Relaxed structures from a DFT study of CH3C(CH3)NC adsorbed on Ni/Si-terminated NiSi(111) precovered with 13.0 Si per nm²

They can include metastable forms and reference structures, such as a clean host or a free molecule. Learned potentials proposed many of the starting structures, and made any amorphous part.

A slab (C4H6NNi42Si63), relaxed in rev-vdW-DF2 with the first 51 atoms held:
116
Lattice="12.2077 0 0 -3.6401 9.4845 0 0 0 27.5" pbc="T T F"
Si 10.925 0.632 6
Si 5.643 3.794 6
Si 0.36 6.955 6
Ni 10.224 2.833 6.214
Ni 4.942 5.995 6.214
Ni -0.341 9.156 6.214
Si 5.426 0.475 6.349
Si 0.144 3.637 6.349
Si 7.069 6.798 6.349
Si 1.746 1.488 6.425
Si 8.671 4.65 6.425
Si 3.389 7.811 6.425
Ni 3.874 2.291 6.56
Ni -1.409 5.453 6.56
Ni 5.516 8.614 6.56
Si 8.455 1.331 6.774
Si 3.172 4.492 6.774
Si -2.11 7.654 6.774
Ni 6.365 2.25 7.511
Ni 1.083 5.412 7.511
Ni 8.008 8.573 7.511
Ni -0.119 1.743 7.78
Ni 6.806 4.905 7.78
Ni 1.523 8.066 7.78
Si 9.998 2.662 8.517
Si 4.716 5.824 8.517
Si -0.567 8.985 8.517
Ni 2.372 1.702 8.731
Ni 9.297 4.863 8.731
Ni 4.015 8.025 8.731
Si 6.102 0.357 8.942
Si 4.499 2.505 8.866
Si 0.82 3.518 8.942
Si -0.783 5.667 8.866
Si 7.745 6.68 8.942
Si 6.142 8.828 8.866
Ni 8.229 1.16 9.077
Ni 2.947 4.321 9.077
Ni -2.336 7.483 9.077
Si 0.603 0.2 9.291
Si 7.528 3.361 9.291
Si 2.246 6.522 9.291
Ni 10.721 1.119 10.028
Ni 5.438 4.28 10.028
Ni 0.156 7.441 10.028
Ni 4.236 0.612 10.296
Ni -1.046 3.773 10.296
Ni 5.879 6.934 10.296
Si 2.147 1.531 11.033
Si 9.072 4.692 11.033
Si 3.789 7.854 11.033
Ni 6.684 0.58 11.263
Si 8.833 1.331 11.348
Ni 1.409 3.738 11.297
Ni 8.332 6.896 11.278
Si -1.726 7.661 11.345
Si 3.549 4.507 11.355
Si 5.157 2.389 11.483
Si -0.085 5.548 11.48
Si 6.83 8.71 11.482
Ni 7.291 3.166 11.645
Ni 2.026 6.336 11.642
Ni 0.382 0.005 11.656
Si -0.293 2.22 11.761
Si 6.621 5.386 11.784
Si 1.343 8.549 11.766
Ni 9.782 3.093 12.514
Ni 4.508 6.275 12.516
Ni -0.769 9.426 12.506
Ni 3.276 2.618 12.798
Ni -1.972 5.76 12.762
Ni 4.947 8.917 12.773
Si 6.571 0.251 13.651
Si 8.228 6.519 13.67
Si 1.281 3.375 13.792
Si 9.526 1.137 13.876
Ni 5.746 2.491 13.928
Si 7.986 3.362 13.932
Si 4.195 4.356 13.886
Ni 0.529 5.676 13.926
Si -1.066 7.5 13.868
Si 1.16 0.224 14.04
Ni -0.53 1.853 13.986
Ni 6.38 5.043 14.037
Si 2.805 6.614 14.029
Ni 1.101 8.258 14.009
Ni 7.467 8.762 13.961
Si -1.293 4.137 14.237
Si 3.861 1.02 14.32
Si 5.557 7.325 14.307
Si 6.421 1.487 15.911
Si 7.667 5.331 15.938
Si 2.332 8.622 15.927
Si 1.177 4.799 16
Si 0.411 7.112 16.029
Si 8.097 7.688 15.962
Si 10.84 0.482 16.059
Si 8.778 1.756 16.07
Si 0.372 2.117 16.112
Si 5.662 3.864 16.079
Si 3.526 5.025 16.089
Si -1.774 8.105 16.104
Si 2.394 0.904 16.219
Si 9.605 3.952 16.184
Si 4.245 7.271 16.307
C 0.074 3.708 16.976
N -1.177 4.157 17.489
C -1.257 4.84 18.609
H 8.788 4.942 18.576
H 9.612 6.48 18.933
H 0.517 5.966 19.016
C 9.65 5.385 19.09
H 0.653 4.239 19.351
C -0.034 5.097 19.421
H 9.552 5.216 20.173
H -0.294 5.319 20.465

A slab (C4H6NNi42Si63), relaxed in rev-vdW-DF2 with the first 51 atoms held:
116
Lattice="12.2077 0 0 -3.6401 9.4845 0 0 0 27.5" pbc="T T F"
Si 10.925 0.632 6
Si 5.643 3.794 6
Si 0.36 6.955 6
Ni 10.224 2.833 6.214
Ni 4.942 5.995 6.214
Ni -0.341 9.156 6.214
Si 5.426 0.475 6.349
Si 0.144 3.637 6.349
Si 7.069 6.798 6.349
Si 1.746 1.488 6.425
Si 8.671 4.65 6.425
Si 3.389 7.811 6.425
Ni 3.874 2.291 6.56
Ni -1.409 5.453 6.56
Ni 5.516 8.614 6.56
Si 8.455 1.331 6.774
Si 3.172 4.492 6.774
Si -2.11 7.654 6.774
Ni 6.365 2.25 7.511
Ni 1.083 5.412 7.511
Ni 8.008 8.573 7.511
Ni -0.119 1.743 7.78
Ni 6.806 4.905 7.78
Ni 1.523 8.066 7.78
Si 9.998 2.662 8.517
Si 4.716 5.824 8.517
Si -0.567 8.985 8.517
Ni 2.372 1.702 8.731
Ni 9.297 4.863 8.731
Ni 4.015 8.025 8.731
Si 6.102 0.357 8.942
Si 4.499 2.505 8.866
Si 0.82 3.518 8.942
Si -0.783 5.667 8.866
Si 7.745 6.68 8.942
Si 6.142 8.828 8.866
Ni 8.229 1.16 9.077
Ni 2.947 4.321 9.077
Ni -2.336 7.483 9.077
Si 0.603 0.2 9.291
Si 7.528 3.361 9.291
Si 2.246 6.522 9.291
Ni 10.721 1.119 10.028
Ni 5.438 4.28 10.028
Ni 0.156 7.441 10.028
Ni 4.236 0.612 10.296
Ni -1.046 3.773 10.296
Ni 5.879 6.934 10.296
Si 2.147 1.531 11.033
Si 9.072 4.692 11.033
Si 3.789 7.854 11.033
Ni 6.683 0.576 11.312
Ni 1.412 3.735 11.277
Ni 8.327 6.902 11.265
Si -1.728 7.667 11.347
Si 8.831 1.343 11.357
Si 3.558 4.495 11.353
Si 5.176 2.381 11.487
Si -0.091 5.547 11.476
Si 6.795 8.709 11.486
Ni 7.296 3.164 11.623
Ni 2.027 6.325 11.646
Ni -3.277 9.481 11.632
Si -0.3 2.222 11.771
Si 6.622 5.384 11.763
Si 1.338 8.542 11.796
Ni 9.806 3.124 12.509
Ni 4.505 6.266 12.509
Ni -0.778 9.433 12.534
Ni 3.299 2.594 12.787
Ni -1.976 5.759 12.758
Ni 4.916 8.942 12.808
Si 1.288 3.36 13.666
Si 8.21 6.557 13.651
Si 6.569 0.202 13.81
Si -1.04 7.47 13.848
Si 1.047 0.2 13.908
Si 9.504 1.204 13.863
Ni 5.76 2.5 13.904
Si 8.022 3.415 13.93
Si 4.208 4.342 13.88
Ni 0.535 5.621 13.944
Ni 7.383 8.806 13.935
Ni -0.527 1.882 14.018
Ni 6.376 5.082 13.994
Si 2.782 6.575 14.046
Ni 1.093 8.239 14.057
Si -1.399 4.189 14.324
Si 5.5 7.332 14.325
Si 3.861 1.006 14.358
Si 6.671 1.623 15.855
Si 1.184 4.542 15.93
Si 7.662 5.365 15.889
Si 7.967 7.732 15.928
Si 0.608 2.221 15.98
Si 5.705 3.886 16.025
Si 0.21 6.799 16.04
Si -1.899 8.054 15.996
Si 10.902 0.674 16.053
Si 8.928 2.026 16.06
Si 3.531 4.915 16.116
Si 4.031 7.198 16.218
Si 1.992 8.379 16.186
Si 2.458 0.791 16.313
Si 9.7 4.232 16.47
C 5.514 0.639 16.978
N 4.657 1.363 17.607
C 3.371 0.958 18.093
H 2.781 3.047 18.333
H 0.197 8.311 18.396
C 2.736 2.099 18.89
C -0.289 9.15 18.911
H 1.684 1.88 19.127
H -1.322 8.851 19.147
H 3.281 2.241 19.839
H 0.243 9.323 19.862

A slab (C4H6NNi42Si63), relaxed in rev-vdW-DF2 with the first 51 atoms held:
116
Lattice="12.2077 0 0 -3.6401 9.4845 0 0 0 27.5" pbc="T T F"
Si 10.925 0.632 6
Si 5.643 3.794 6
Si 0.36 6.955 6
Ni 10.224 2.833 6.214
Ni 4.942 5.995 6.214
Ni -0.341 9.156 6.214
Si 5.426 0.475 6.349
Si 0.144 3.637 6.349
Si 7.069 6.798 6.349
Si 1.746 1.488 6.425
Si 8.671 4.65 6.425
Si 3.389 7.811 6.425
Ni 3.874 2.291 6.56
Ni -1.409 5.453 6.56
Ni 5.516 8.614 6.56
Si 8.455 1.331 6.774
Si 3.172 4.492 6.774
Si -2.11 7.654 6.774
Ni 6.365 2.25 7.511
Ni 1.083 5.412 7.511
Ni 8.008 8.573 7.511
Ni -0.119 1.743 7.78
Ni 6.806 4.905 7.78
Ni 1.523 8.066 7.78
Si 9.998 2.662 8.517
Si 4.716 5.824 8.517
Si -0.567 8.985 8.517
Ni 2.372 1.702 8.731
Ni 9.297 4.863 8.731
Ni 4.015 8.025 8.731
Si 6.102 0.357 8.942
Si 4.499 2.505 8.866
Si 0.82 3.518 8.942
Si -0.783 5.667 8.866
Si 7.745 6.68 8.942
Si 6.142 8.828 8.866
Ni 8.229 1.16 9.077
Ni 2.947 4.321 9.077
Ni -2.336 7.483 9.077
Si 0.603 0.2 9.291
Si 7.528 3.361 9.291
Si 2.246 6.522 9.291
Ni 10.721 1.119 10.028
Ni 5.438 4.28 10.028
Ni 0.156 7.441 10.028
Ni 4.236 0.612 10.296
Ni -1.046 3.773 10.296
Ni 5.879 6.934 10.296
Si 2.147 1.531 11.033
Si 9.072 4.692 11.033
Si 3.789 7.854 11.033
Ni 6.696 0.578 11.247
Si 8.841 1.349 11.35
Ni 1.404 3.732 11.292
Ni 8.337 6.895 11.254
Si 3.554 4.511 11.364
Si -1.725 7.672 11.358
Si 5.174 2.395 11.48
Si -0.113 5.548 11.493
Si 6.819 8.706 11.471
Ni 0.37 0 11.622
Ni 7.3 3.172 11.645
Ni 2.012 6.331 11.648
Si 1.327 8.546 11.744
Si -0.315 2.225 11.797
Si 6.616 5.39 11.78
Ni 9.768 3.111 12.529
Ni 4.5 6.285 12.534
Ni -0.778 9.448 12.546
Ni 3.304 2.615 12.814
Ni -2 5.782 12.794
Ni 4.953 8.923 12.765
Si 6.549 0.225 13.568
Si 8.174 6.582 13.648
Si 1.283 3.392 13.696
Si 1.028 0.195 13.898
Si 9.461 1.186 13.902
Ni 5.842 2.45 13.899
Si 4.235 4.337 13.905
Ni 0.479 5.631 13.945
Si -1.063 7.501 13.892
Ni 7.382 8.824 13.92
Ni 6.389 5.076 14.028
Si 2.77 6.506 14.021
Ni 1.113 8.182 13.968
Ni -0.554 1.903 14.064
Si 8.039 3.4 14.074
Si 3.937 1.011 14.346
Si -1.405 4.175 14.31
Si 5.488 7.35 14.356
Si 2.381 8.544 15.815
Si 6.365 1.393 15.924
Si 8.068 7.881 15.922
Si 0.688 2.264 15.958
Si 1.055 4.644 15.975
Si 7.582 5.552 15.984
Si 0.369 7.051 16.04
Si 10.915 0.735 16.093
Si 8.721 1.788 16.119
Si 5.549 4.363 16.136
Si 3.36 5.206 16.101
Si -1.789 8.188 16.084
Si 9.39 4.052 16.233
Si 2.603 0.917 16.339
Si 4.288 7.366 16.48
C 5.316 2.629 16.918
N 4.22 2.619 17.593
C 3.483 1.457 18.039
H 5.159 0.022 18.071
H 1.814 2.753 18.604
C 4.332 0.371 18.703
C 2.392 1.913 19.015
H 0.076 8.981 18.961
H 1.699 1.09 19.248
H 4.765 0.776 19.633
H 2.857 2.251 19.956
